Relaxed structures from a DFT study of these cases:
- (dimethylamino)trimethylsilane adsorbed on aminated monoclinic HfO2(001), with 3.8 bridging NH2 and 3.8 bridging OH per nm²
- the reaction SiMe3(NMe2) → SiMe3* + NMe2* (SiMe3(NMe2) = (dimethylamino)trimethylsilane) on aminated monoclinic HfO2(001), with 3.8 bridging NH2 and 3.8 bridging OH per nm²
- the reaction N-H* + SiMe3(NMe2) → N-SiMe3* + HNMe2 (SiMe3(NMe2) = (dimethylamino)trimethylsilane) on aminated monoclinic HfO2(001), with 3.8 bridging NH2 and 3.8 bridging OH per nm²
- the reaction O-H* + SiMe3(NMe2) → O-SiMe3* + HNMe2 (SiMe3(NMe2) = (dimethylamino)trimethylsilane) on aminated monoclinic HfO2(001), with 3.8 bridging NH2 and 3.8 bridging OH per nm²

They can include metastable forms and reference structures, such as a clean host or a free molecule. Learned potentials proposed many of the starting structures, and made any amorphous part.

A slab (C5H39Hf32N9O64Si), relaxed in r2SCAN+rVV10 with the first 40 atoms held:
150
Lattice="10.179 0 0 0 10.3684 0 0 0 32.5" pbc="T T F"
H 4.284 1.05 6.001
H 9.374 1.047 6
H 4.287 6.232 6
H 9.374 6.232 6.001
H 3.098 2.048 6.49
H 8.188 2.046 6.488
H 3.101 7.232 6.486
H 8.187 7.23 6.488
N 3.767 1.36 6.815
N 8.857 1.359 6.814
N 3.769 6.544 6.813
N 8.856 6.543 6.814
O 4.429 3.962 7.258
O 9.518 3.962 7.258
O 4.428 9.146 7.258
O 9.518 9.146 7.258
H 0.518 0.019 7.366
H 5.608 0.019 7.366
H 0.519 5.203 7.366
H 5.607 5.203 7.37
O 1.145 0.739 7.639
O 6.234 0.739 7.64
O 1.146 5.924 7.638
O 6.234 5.924 7.642
Hf 2.993 4.974 8.156
Hf 8.082 4.974 8.157
Hf 2.992 10.158 8.157
Hf 8.082 10.158 8.157
Hf 5.071 2.412 8.382
Hf 10.161 2.412 8.382
Hf 5.071 7.597 8.382
Hf 10.16 7.596 8.382
O 1.775 3.385 8.637
O 6.864 3.384 8.637
O 1.775 8.568 8.637
O 6.864 8.569 8.637
O 3.574 1.24 9.471
O 8.664 1.239 9.47
O 3.574 6.424 9.47
O 8.663 6.423 9.471
O 4.049 3.898 9.766
O 9.125 3.902 9.778
O 4.041 9.079 9.764
O 9.126 9.08 9.771
O 0.776 1.702 10.336
O 5.87 1.692 10.325
O 0.768 6.887 10.342
O 5.878 6.872 10.332
Hf 2.466 2.781 10.648
Hf 2.466 7.953 10.645
Hf 7.546 2.786 10.66
Hf 7.562 7.955 10.662
Hf 4.693 0.22 11.095
Hf 9.785 0.222 11.105
Hf 4.724 5.394 11.115
Hf 9.779 5.407 11.122
O 1.327 4.33 11.332
O 1.327 9.495 11.341
O 6.429 4.307 11.394
O 6.408 9.475 11.356
O 3.126 1.327 12.034
O 8.211 1.338 12.037
O 3.142 6.51 12.036
O 8.197 6.517 12.114
O 3.631 3.833 12.3
O 8.718 3.853 12.337
O 3.619 9.015 12.307
O 8.714 9.004 12.321
O 0.308 0.832 13.023
O 5.434 0.857 12.988
O 0.32 6.024 13.039
O 5.443 6.047 13.04
Hf 2.054 4.937 13.241
Hf 2.035 10.12 13.242
Hf 7.158 10.139 13.232
Hf 7.185 4.961 13.344
Hf 4.297 2.39 13.685
Hf 9.376 2.432 13.716
Hf 4.265 7.573 13.686
Hf 9.359 7.562 13.766
O 0.953 3.377 13.926
O 6.01 3.444 13.993
O 0.887 8.613 13.995
O 5.957 8.672 14.042
O 2.717 1.253 14.577
O 7.801 1.276 14.582
O 2.703 6.45 14.574
O 3.205 3.922 14.843
O 7.757 6.471 14.82
O 8.329 3.971 14.937
O 3.18 9.106 14.87
O 8.249 9.133 14.857
O 4.962 1.801 15.699
O 10.049 1.822 15.738
O 4.95 6.993 15.726
O 10.024 7.062 15.775
Hf 1.708 2.712 15.906
Hf 6.792 2.742 15.916
Hf 6.696 7.982 15.924
Hf 1.683 7.934 15.96
Hf 3.745 0.204 16.187
Hf 8.835 0.209 16.172
Hf 3.755 5.369 16.169
O 0.597 4.424 16.439
O 5.608 4.393 16.618
Hf 8.95 5.468 16.555
O 0.514 9.666 16.614
O 5.594 9.653 16.686
H 1.137 0.011 16.915
H 6.234 0.021 16.939
H 1.158 5.094 16.901
H 6.198 5.092 16.98
O 2.322 1.215 17.111
O 7.37 1.169 17.093
O 2.36 6.395 17.075
H 8.842 2.982 17.51
N 8.101 3.678 17.487
N 2.991 3.798 17.499
O 7.136 6.401 17.469
N 2.912 9.025 17.512
N 8.037 8.975 17.472
H 3.644 3.094 17.821
H 8.716 8.318 17.837
H 3.531 8.314 17.869
H 0.206 7.968 18.213
H 2.452 4.082 18.31
H 7.527 9.332 18.27
H 2.391 9.376 18.307
H 7.696 3.661 18.412
N 9.783 5.944 18.494
H 4.237 6.709 18.582
H 5.074 8.26 18.835
C 0.298 7.147 18.926
H 1.372 6.959 19.048
Si 6.7 6.43 19.106
H 9.777 3.935 19.177
C 5.013 7.219 19.161
H 5.87 4.053 19.289
C 10.16 4.918 19.443
H 1.081 4.836 19.531
C 6.465 4.744 19.89
H 10.111 7.526 19.889
H 8.044 8.37 20.089
H 7.393 4.26 20.198
H 4.663 7.225 20.197
C 7.659 7.398 20.386
H 9.811 5.147 20.466
H 5.897 4.937 20.806
H 8.483 6.82 20.8
H 6.943 7.57 21.197

A slab (C3H32Hf32N8O64Si), relaxed in r2SCAN+rVV10 with the first 40 atoms held:
140
Lattice="10.179 0 0 0 10.3684 0 0 0 32.5" pbc="T T F"
H 9.373 1.047 6
H 4.284 1.05 6.001
H 4.287 6.232 6
H 9.374 6.232 6.001
H 3.098 2.048 6.49
H 8.188 2.046 6.488
H 3.101 7.231 6.486
H 8.187 7.23 6.488
N 3.767 1.36 6.815
N 8.857 1.359 6.814
N 3.769 6.543 6.813
N 8.856 6.543 6.815
O 4.429 3.962 7.258
O 9.518 3.962 7.258
O 4.428 9.146 7.258
O 9.518 9.146 7.258
H 0.518 0.019 7.366
H 5.608 0.019 7.366
H 0.519 5.203 7.366
H 5.607 5.203 7.37
O 1.145 0.739 7.639
O 6.234 0.739 7.64
O 1.146 5.925 7.638
O 6.234 5.923 7.642
Hf 2.993 4.974 8.156
Hf 8.082 4.974 8.157
Hf 2.992 10.159 8.157
Hf 8.082 10.158 8.157
Hf 5.071 2.413 8.383
Hf 10.161 2.412 8.382
Hf 5.071 7.597 8.383
Hf 10.16 7.596 8.383
O 1.775 3.385 8.637
O 6.864 3.384 8.637
O 1.775 8.568 8.637
O 6.864 8.569 8.637
O 3.574 1.24 9.471
O 8.664 1.239 9.47
O 3.574 6.424 9.47
O 8.663 6.423 9.471
O 4.039 3.898 9.775
O 9.128 3.898 9.775
O 4.038 9.082 9.774
O 9.129 9.082 9.773
O 0.783 1.69 10.328
O 5.872 1.69 10.328
O 0.782 6.874 10.329
O 5.871 6.874 10.328
Hf 2.464 2.777 10.657
Hf 7.553 2.776 10.657
Hf 2.464 7.96 10.657
Hf 7.554 7.96 10.656
Hf 4.697 0.223 11.11
Hf 9.788 0.223 11.109
Hf 4.698 5.407 11.11
Hf 9.787 5.407 11.111
O 1.319 4.299 11.371
O 6.41 4.299 11.37
O 1.32 9.484 11.37
O 6.409 9.484 11.368
O 3.127 1.334 12.047
O 8.218 1.333 12.046
O 3.128 6.517 12.047
O 8.217 6.517 12.046
O 3.625 3.84 12.332
O 8.714 3.839 12.333
O 3.624 9.023 12.331
O 8.715 9.022 12.326
O 0.339 0.868 13.017
O 5.428 0.869 13.016
O 0.338 6.052 13.019
O 5.43 6.052 13.015
Hf 2.056 4.95 13.27
Hf 7.147 4.95 13.27
Hf 2.057 10.133 13.27
Hf 7.147 10.134 13.266
Hf 4.287 2.403 13.721
Hf 9.379 2.403 13.722
Hf 4.287 7.585 13.72
Hf 9.376 7.59 13.72
O 0.894 3.466 14.035
O 5.983 3.467 14.036
O 0.896 8.646 14.035
O 5.984 8.647 14.029
O 2.71 1.277 14.612
O 7.798 1.281 14.611
O 2.708 6.462 14.612
O 7.805 6.463 14.611
O 3.188 3.94 14.903
O 8.277 3.941 14.905
O 3.192 9.124 14.9
O 8.276 9.131 14.888
O 4.963 1.819 15.753
O 10.05 1.822 15.757
O 4.961 7.002 15.75
O 10.044 7.014 15.775
Hf 1.681 2.759 15.989
Hf 6.766 2.758 15.988
Hf 1.686 7.944 15.988
Hf 6.765 7.944 15.981
Hf 3.758 0.213 16.225
Hf 8.835 0.218 16.223
Hf 3.752 5.396 16.229
Hf 8.837 5.395 16.232
O 5.611 4.447 16.693
O 0.525 4.456 16.69
O 5.626 9.634 16.676
O 0.541 9.653 16.677
H 1.162 0.005 16.971
H 1.144 5.173 16.991
H 6.235 5.171 16.979
H 6.253 10.337 16.998
O 2.324 1.228 17.139
O 7.397 1.217 17.138
O 2.319 6.412 17.14
O 7.377 6.39 17.128
H 8.921 8.28 17.386
N 8.157 8.946 17.519
N 2.979 3.825 17.562
N 8.073 3.819 17.564
N 2.989 9.011 17.559
H 3.641 3.131 17.887
H 8.742 3.13 17.889
H 3.655 8.324 17.893
H 2.457 4.133 18.375
H 7.548 4.121 18.377
H 2.465 9.322 18.369
Si 7.951 8.984 19.261
H 5.746 7.868 19.365
H 5.54 9.623 19.376
H 8.056 1.069 19.618
H 8.515 6.6 19.593
H 9.978 7.593 19.645
H 9.677 0.361 19.661
C 6.157 8.805 19.752
C 8.636 0.212 19.966
C 8.929 7.544 19.955
H 6.062 8.782 20.841
H 8.912 7.527 21.048
H 8.618 0.202 21.059

A slab (C3H32Hf32N8O64Si), relaxed in r2SCAN+rVV10 with the first 40 atoms held:
140
Lattice="10.179 0 0 0 10.3684 0 0 0 32.5" pbc="T T F"
H 4.284 1.05 6.001
H 9.374 1.047 6
H 4.287 6.232 6
H 9.374 6.232 6.001
H 3.098 2.048 6.49
H 8.188 2.046 6.488
H 3.101 7.232 6.486
H 8.187 7.23 6.488
N 3.767 1.36 6.815
N 8.857 1.359 6.814
N 3.769 6.544 6.813
N 8.856 6.543 6.814
O 4.429 3.962 7.258
O 9.518 3.962 7.258
O 4.428 9.146 7.258
O 9.518 9.146 7.258
H 0.518 0.019 7.366
H 5.608 0.019 7.366
H 0.519 5.203 7.366
H 5.607 5.203 7.37
O 1.145 0.739 7.639
O 6.234 0.739 7.64
O 1.146 5.924 7.638
O 6.234 5.924 7.642
Hf 2.993 4.974 8.156
Hf 8.082 4.974 8.157
Hf 2.992 10.158 8.157
Hf 8.082 10.158 8.157
Hf 5.071 2.412 8.382
Hf 10.161 2.412 8.382
Hf 5.071 7.597 8.382
Hf 10.16 7.596 8.382
O 1.775 3.385 8.637
O 6.864 3.384 8.637
O 1.775 8.568 8.637
O 6.864 8.569 8.637
O 3.574 1.24 9.471
O 8.664 1.239 9.47
O 3.574 6.424 9.47
O 8.663 6.423 9.471
O 4.038 3.897 9.774
O 9.128 3.897 9.775
O 4.038 9.082 9.774
O 9.128 9.081 9.774
O 0.782 1.69 10.328
O 5.871 1.69 10.328
O 0.782 6.873 10.328
O 5.871 6.874 10.328
Hf 2.464 2.776 10.657
Hf 7.553 2.776 10.657
Hf 2.464 7.96 10.656
Hf 7.553 7.96 10.656
Hf 4.697 0.223 11.11
Hf 9.788 0.223 11.109
Hf 4.698 5.407 11.11
Hf 9.787 5.407 11.111
O 1.32 4.3 11.37
O 6.41 4.299 11.37
O 1.32 9.484 11.369
O 6.409 9.484 11.368
O 3.127 1.333 12.047
O 8.218 1.333 12.046
O 3.128 6.517 12.046
O 8.217 6.517 12.046
O 3.625 3.839 12.332
O 8.714 3.84 12.332
O 3.625 9.023 12.33
O 8.715 9.023 12.328
O 0.339 0.868 13.016
O 5.428 0.869 13.016
O 0.338 6.052 13.018
O 5.429 6.051 13.014
Hf 2.056 4.949 13.27
Hf 7.147 4.95 13.27
Hf 2.057 10.133 13.269
Hf 7.145 10.133 13.267
Hf 4.288 2.403 13.722
Hf 9.379 2.403 13.721
Hf 4.288 7.585 13.72
Hf 9.376 7.589 13.72
O 0.894 3.467 14.035
O 5.983 3.467 14.036
O 0.896 8.646 14.032
O 5.986 8.644 14.028
O 2.71 1.277 14.612
O 7.799 1.279 14.61
O 2.71 6.461 14.612
O 7.803 6.462 14.61
O 3.188 3.94 14.903
O 8.277 3.94 14.904
O 3.191 9.124 14.9
O 8.276 9.128 14.893
O 4.962 1.82 15.756
O 10.051 1.822 15.755
O 4.964 7.001 15.752
O 10.047 7.012 15.769
Hf 1.68 2.759 15.989
Hf 6.768 2.758 15.989
Hf 1.684 7.944 15.986
Hf 6.767 7.946 15.987
Hf 3.755 0.215 16.225
Hf 8.837 0.218 16.221
Hf 3.753 5.396 16.229
Hf 8.839 5.396 16.228
O 5.613 4.449 16.695
O 0.526 4.456 16.688
O 0.538 9.648 16.673
O 5.622 9.632 16.665
H 1.156 -0.001 16.974
H 1.146 5.174 16.987
H 6.237 5.171 16.983
H 6.244 10.33 17
O 2.32 1.226 17.139
O 7.403 1.222 17.139
O 2.318 6.411 17.14
O 7.388 6.398 17.131
H 8.884 8.28 17.471
N 8.133 8.97 17.543
N 2.98 3.825 17.561
N 8.075 3.821 17.561
N 2.988 9.008 17.556
H 3.642 3.13 17.887
H 8.751 3.135 17.877
H 3.649 8.309 17.874
H 2.458 4.131 18.374
H 7.561 4.124 18.379
H 2.475 9.315 18.375
H 5.962 0.321 19.329
Si 7.961 9.22 19.27
H 8.862 1.163 19.417
H 5.483 8.99 19.44
H 10.176 10.345 19.514
C 9.151 0.192 19.83
H 7.755 6.812 19.802
C 6.229 9.721 19.757
H 9.442 7.32 19.872
C 8.419 7.618 20.123
H 6.171 9.81 20.846
H 9.158 0.289 20.919
H 8.361 7.706 21.211

A slab (C3H32Hf32N8O64Si), relaxed in r2SCAN+rVV10 with the first 40 atoms held:
140
Lattice="10.179 0 0 0 10.3684 0 0 0 32.5" pbc="T T F"
H 4.284 1.05 6.001
H 9.374 1.047 6
H 4.287 6.232 6
H 9.374 6.232 6.001
H 3.098 2.048 6.49
H 8.188 2.046 6.488
H 3.101 7.232 6.486
H 8.187 7.23 6.488
N 3.767 1.36 6.815
N 8.857 1.359 6.814
N 3.769 6.544 6.813
N 8.856 6.543 6.814
O 4.429 3.962 7.258
O 9.518 3.962 7.258
O 4.428 9.146 7.258
O 9.518 9.146 7.258
H 0.518 0.019 7.366
H 5.608 0.019 7.366
H 0.519 5.203 7.366
H 5.607 5.203 7.37
O 1.145 0.739 7.639
O 6.234 0.739 7.64
O 1.146 5.924 7.638
O 6.234 5.924 7.642
Hf 2.993 4.974 8.156
Hf 8.082 4.974 8.157
Hf 2.992 10.158 8.157
Hf 8.082 10.158 8.157
Hf 5.071 2.412 8.382
Hf 10.161 2.412 8.382
Hf 5.071 7.597 8.382
Hf 10.16 7.596 8.382
O 1.775 3.385 8.637
O 6.864 3.384 8.637
O 1.775 8.568 8.637
O 6.864 8.569 8.637
O 3.574 1.24 9.471
O 8.664 1.239 9.47
O 3.574 6.424 9.47
O 8.663 6.423 9.471
O 4.035 3.894 9.775
O 9.129 3.9 9.778
O 4.039 9.081 9.772
O 9.121 9.078 9.785
O 0.794 1.669 10.31
O 5.88 1.683 10.32
O 0.791 6.857 10.313
O 5.874 6.869 10.317
Hf 2.462 2.77 10.654
Hf 7.557 2.777 10.66
Hf 2.466 7.952 10.652
Hf 7.541 7.968 10.663
Hf 4.712 0.22 11.112
Hf 9.783 0.229 11.112
Hf 4.698 5.405 11.104
Hf 9.777 5.422 11.118
O 1.296 4.286 11.377
O 6.406 4.289 11.37
O 1.286 9.436 11.4
O 6.409 9.475 11.397
O 3.126 1.324 12.048
O 3.136 6.516 12.035
O 8.216 1.332 12.059
O 8.213 6.532 12.053
O 3.609 3.837 12.331
O 8.713 3.847 12.336
O 3.622 9.025 12.318
O 8.706 9.046 12.369
O 0.368 0.907 12.968
O 5.44 0.881 13.001
O 0.358 6.128 13.021
O 5.458 6.072 12.979
Hf 2.036 4.925 13.253
Hf 7.15 4.946 13.265
Hf 2.047 10.122 13.261
Hf 7.164 10.167 13.325
Hf 4.264 2.375 13.721
Hf 9.38 2.378 13.743
Hf 4.326 7.589 13.698
Hf 9.329 7.626 13.75
O 5.929 3.504 14.037
O 0.855 3.514 14.063
O 5.99 8.682 14.063
O 0.806 8.765 14.163
O 2.666 1.24 14.614
O 7.77 1.329 14.644
O 2.746 6.415 14.575
O 7.798 6.477 14.615
O 3.168 3.897 14.922
O 8.249 3.951 14.894
O 3.197 9.064 14.864
O 8.279 9.166 15.004
O 4.944 1.751 15.676
O 10.075 1.754 15.684
O 4.982 6.954 15.694
O 10.044 7.005 15.798
Hf 1.726 7.759 15.844
Hf 6.708 2.753 15.948
Hf 1.659 2.771 16.031
Hf 6.741 7.944 16.005
Hf 3.661 0.195 16.215
Hf 3.807 5.341 16.224
Hf 8.816 5.375 16.233
Hf 8.757 0.312 16.482
O 5.633 4.431 16.724
O 0.502 4.456 16.736
O 5.433 9.55 16.796
H 6.264 5.158 17.008
H 1.129 5.14 17.065
O 2.421 6.42 17.134
O 7.372 6.361 17.131
H 6.049 10.268 17.095
O 7.193 1.202 17.16
O 2.491 1.4 17.175
N 2.24 9.169 17.39
N 8.082 3.759 17.529
N 2.989 3.903 17.619
N 7.94 8.932 17.596
H 8.78 3.086 17.828
H 1.572 9.838 17.772
H 8.628 8.253 17.905
H 3.561 3.145 17.968
O 9.951 0.469 18.076
H 2.559 8.582 18.154
H 7.559 4.011 18.361
H 2.49 4.284 18.414
H 7.475 9.244 18.442
H 0.21 3.192 19.523
H 1.728 2.299 19.626
Si 10.006 0.736 19.687
H 7.637 1.466 19.803
C 0.709 2.352 20.015
H 0.339 8.741 20.27
H 1.816 9.713 20.264
C 8.281 0.826 20.412
C 0.757 9.717 20.531
H 7.803 10.213 20.478
H 0.756 2.575 21.085
H 8.313 1.235 21.425
H 0.696 9.819 21.618

A slab (C3H32Hf32N8O64Si), relaxed in r2SCAN+rVV10 with the first 40 atoms held:
140
Lattice="10.179 0 0 0 10.3684 0 0 0 32.5" pbc="T T F"
H 4.284 1.05 6.001
H 9.374 1.047 6
H 4.287 6.232 6
H 9.374 6.232 6.001
H 3.098 2.048 6.49
H 8.188 2.046 6.488
H 3.101 7.232 6.486
H 8.187 7.23 6.488
N 3.767 1.36 6.815
N 8.857 1.359 6.814
N 3.769 6.544 6.813
N 8.856 6.543 6.814
O 4.429 3.962 7.258
O 9.518 3.962 7.258
O 4.428 9.146 7.258
O 9.518 9.146 7.258
H 0.518 0.019 7.366
H 5.608 0.019 7.366
H 0.519 5.203 7.366
H 5.607 5.203 7.37
O 1.145 0.739 7.639
O 6.234 0.739 7.64
O 1.146 5.924 7.638
O 6.234 5.924 7.642
Hf 2.993 4.974 8.156
Hf 8.082 4.974 8.157
Hf 2.992 10.158 8.157
Hf 8.082 10.158 8.157
Hf 5.071 2.412 8.382
Hf 10.161 2.412 8.382
Hf 5.071 7.597 8.382
Hf 10.16 7.596 8.382
O 1.775 3.385 8.637
O 6.864 3.384 8.637
O 1.775 8.568 8.637
O 6.864 8.569 8.637
O 3.574 1.24 9.471
O 8.664 1.239 9.47
O 3.574 6.424 9.47
O 8.663 6.423 9.471
O 4.035 3.894 9.775
O 9.129 3.9 9.778
O 4.039 9.081 9.772
O 9.121 9.078 9.785
O 0.794 1.668 10.31
O 5.88 1.684 10.32
O 0.791 6.857 10.313
O 5.874 6.869 10.317
Hf 2.462 2.77 10.654
Hf 7.557 2.777 10.66
Hf 2.466 7.952 10.652
Hf 7.541 7.967 10.663
Hf 4.712 0.22 11.112
Hf 9.783 0.229 11.112
Hf 4.698 5.405 11.104
Hf 9.777 5.422 11.117
O 1.296 4.286 11.377
O 6.406 4.289 11.37
O 1.286 9.436 11.401
O 6.41 9.476 11.396
O 3.126 1.324 12.048
O 3.136 6.517 12.035
O 8.216 1.332 12.059
O 8.213 6.532 12.053
O 3.609 3.837 12.331
O 8.714 3.847 12.336
O 3.622 9.026 12.317
O 8.707 9.046 12.37
O 0.368 0.907 12.969
O 5.44 0.881 13.001
O 0.358 6.128 13.021
O 5.457 6.072 12.98
Hf 2.036 4.926 13.252
Hf 7.151 4.946 13.265
Hf 2.048 10.123 13.261
Hf 7.164 10.167 13.324
Hf 4.265 2.375 13.722
Hf 9.38 2.379 13.743
Hf 4.326 7.589 13.697
Hf 9.33 7.626 13.751
O 5.93 3.504 14.037
O 0.856 3.513 14.062
O 5.991 8.682 14.061
O 0.807 8.766 14.164
O 2.666 1.241 14.615
O 7.77 1.328 14.644
O 2.747 6.416 14.575
O 7.798 6.478 14.615
O 3.168 3.897 14.922
O 8.249 3.951 14.894
O 3.197 9.065 14.862
O 8.279 9.165 15.004
O 4.944 1.752 15.677
O 10.074 1.757 15.687
O 4.98 6.955 15.695
O 10.044 7.006 15.798
Hf 1.728 7.759 15.845
Hf 6.71 2.753 15.948
Hf 1.658 2.772 16.031
Hf 6.74 7.944 16.005
Hf 3.66 0.196 16.216
Hf 3.807 5.341 16.223
Hf 8.816 5.377 16.234
Hf 8.758 0.309 16.48
O 5.633 4.432 16.723
O 0.501 4.455 16.735
O 5.434 9.554 16.794
H 6.264 5.157 17.01
H 1.128 5.138 17.068
O 2.419 6.417 17.134
O 7.373 6.362 17.131
H 6.05 10.271 17.093
O 7.2 1.205 17.163
O 2.49 1.401 17.176
N 2.251 9.165 17.388
N 8.082 3.76 17.526
N 2.99 3.904 17.619
N 7.93 8.933 17.598
H 8.783 3.087 17.818
H 1.579 9.828 17.775
H 8.615 8.255 17.916
H 3.561 3.147 17.971
O 9.966 0.439 18.067
H 2.58 8.581 18.151
H 7.564 4.006 18.363
H 2.493 4.29 18.412
H 7.458 9.25 18.438
H 0.069 3.221 19.519
H 1.642 2.42 19.572
Si 10.047 0.726 19.673
H 7.626 1.244 19.838
C 0.631 2.405 19.984
H 0.64 8.791 20.232
H 1.999 9.923 20.209
C 8.338 0.669 20.436
C 0.951 9.806 20.495
H 7.96 10.015 20.515
H 0.693 2.617 21.055
H 8.349 1.087 21.447
H 0.897 9.895 21.583
